Relaxed structures: KTaO3/Sr0.5Ca0.5Sn0.25Ti0.75O3 on K0.5Ag0.5TaO3(001)

Each layer is strained to the substrate's lattice, and an alloy is one ordered cell. In a superlattice, the layers' middles were held while the interfaces relaxed.

A superlattice of the two layers (Ca6K11O72Sn3Sr7Ta11Ti10), relaxed in r2SCAN:
120
Lattice="5.598 0 0 0 5.598 0 0.0332 0.0411 47.1253" pbc="T T T"
Ta 0.041 0.015 0.041
Ti 2.891 2.848 0.018
O 4.132 4.22 0.057
K 2.803 0.008 1.989
O 0.007 0.055 1.991
O 2.785 2.743 1.993
K 0.014 2.811 1.982
Ta 5.595 0.008 4.026
O 1.398 1.396 4.016
O 4.203 1.397 4.008
Ta 2.796 2.8 3.96
O 1.4 4.204 3.978
O 4.205 4.2 3.971
O 2.801 2.806 6.002
K 5.597 2.802 5.998
K 2.798 5.598 5.999
O 5.596 5.589 6
O 1.399 1.4 8.002
O 4.198 1.399 8.004
Ta 2.799 2.799 8.003
O 1.4 4.199 8.002
O 4.199 4.198 8.004
Ta 5.598 5.598 8.003
O 2.798 2.799 10.004
K 5.598 2.799 10.004
K 2.799 5.598 10.004
O 5.599 5.598 10.004
O 1.399 1.4 12.005
O 4.198 1.399 12.004
Ta 2.799 2.799 12.005
O 1.4 4.199 12.005
O 4.199 4.198 12.004
Ta 5.598 5.598 12.005
O 2.8 2.799 14.006
K 5.598 2.799 14.006
K 2.799 5.598 14.006
O 5.597 5.598 14.006
O 1.399 1.4 15.983
O 4.202 1.4 15.994
Ta 2.799 2.798 16.012
O 1.399 4.201 16.004
O 4.203 4.201 16.014
Ta 5.6 5.602 15.983
O 0.02 0.039 17.992
O 2.786 2.769 17.988
K 5.601 2.801 17.987
K 2.801 5.602 17.974
O 4.189 4.216 19.918
O 4.188 1.382 20.035
Ta 2.806 2.812 20.026
O 1.416 4.212 19.972
Ta 5.596 5.593 19.965
O 1.435 1.369 20.089
O 2.862 2.941 21.945
O 5.541 5.479 21.923
K 5.597 2.788 22.048
Sr 2.796 5.595 22.061
O 1.441 1.439 23.781
O 4.088 1.315 23.904
Ti 2.803 2.744 24.034
Sn 0.02 5.578 23.97
O 1.542 4.228 24.082
O 4.281 4.062 24.264
O 2.668 2.549 25.926
Ca 0.039 2.762 25.908
Sr 2.82 5.583 25.898
O 0.147 0.379 25.964
O 4.394 4.078 27.502
O 1.563 4.318 27.687
Ti 5.478 5.557 27.813
Ti 2.664 2.81 27.858
O 4.118 1.273 27.983
O 1.289 1.595 28.14
Sr 2.665 0.032 29.715
Ca 5.395 2.784 29.693
O 3.022 3.114 29.74
O 5.566 5.187 29.697
O 1.227 1.663 31.324
O 3.982 1.259 31.491
Ti 2.812 2.815 31.669
Sn 5.611 5.614 31.669
O 1.641 4.371 31.846
O 4.397 3.966 32.014
O 2.634 2.522 33.614
Sr 2.914 5.6 33.638
O 0.081 0.433 33.654
Ca 0.18 2.835 33.664
O 4.34 4.1 35.231
O 1.51 4.31 35.359
Ti 2.817 2.821 35.533
Ti 5.616 5.62 35.533
O 4.124 1.332 35.707
O 1.294 1.542 35.835
Sr 2.72 0.042 37.428
Ca 5.454 2.807 37.402
O 5.553 5.209 37.412
O 3 3.121 37.452
O 1.232 1.683 39.06
O 3.986 1.265 39.221
Ti 2.831 2.826 39.4
Sn 0.028 5.627 39.398
O 1.659 4.39 39.58
O 4.415 3.97 39.749
O 0.058 0.437 41.385
O 2.626 2.544 41.351
Ca 0.25 2.856 41.4
Sr 2.967 5.599 41.373
O 4.337 4.053 43.018
O 1.492 4.363 43.134
Ti 0.157 0.085 43.273
Ti 2.985 2.807 43.26
O 4.062 1.303 43.399
O 1.243 1.555 43.551
Ca 0.244 2.932 45.22
O 2.818 3.033 45.186
O 5.525 5.348 45.179
Sr 2.872 5.633 45.206
O 1.408 1.423 46.911
O 4.239 1.473 46.963
O 1.377 4.201 47.109
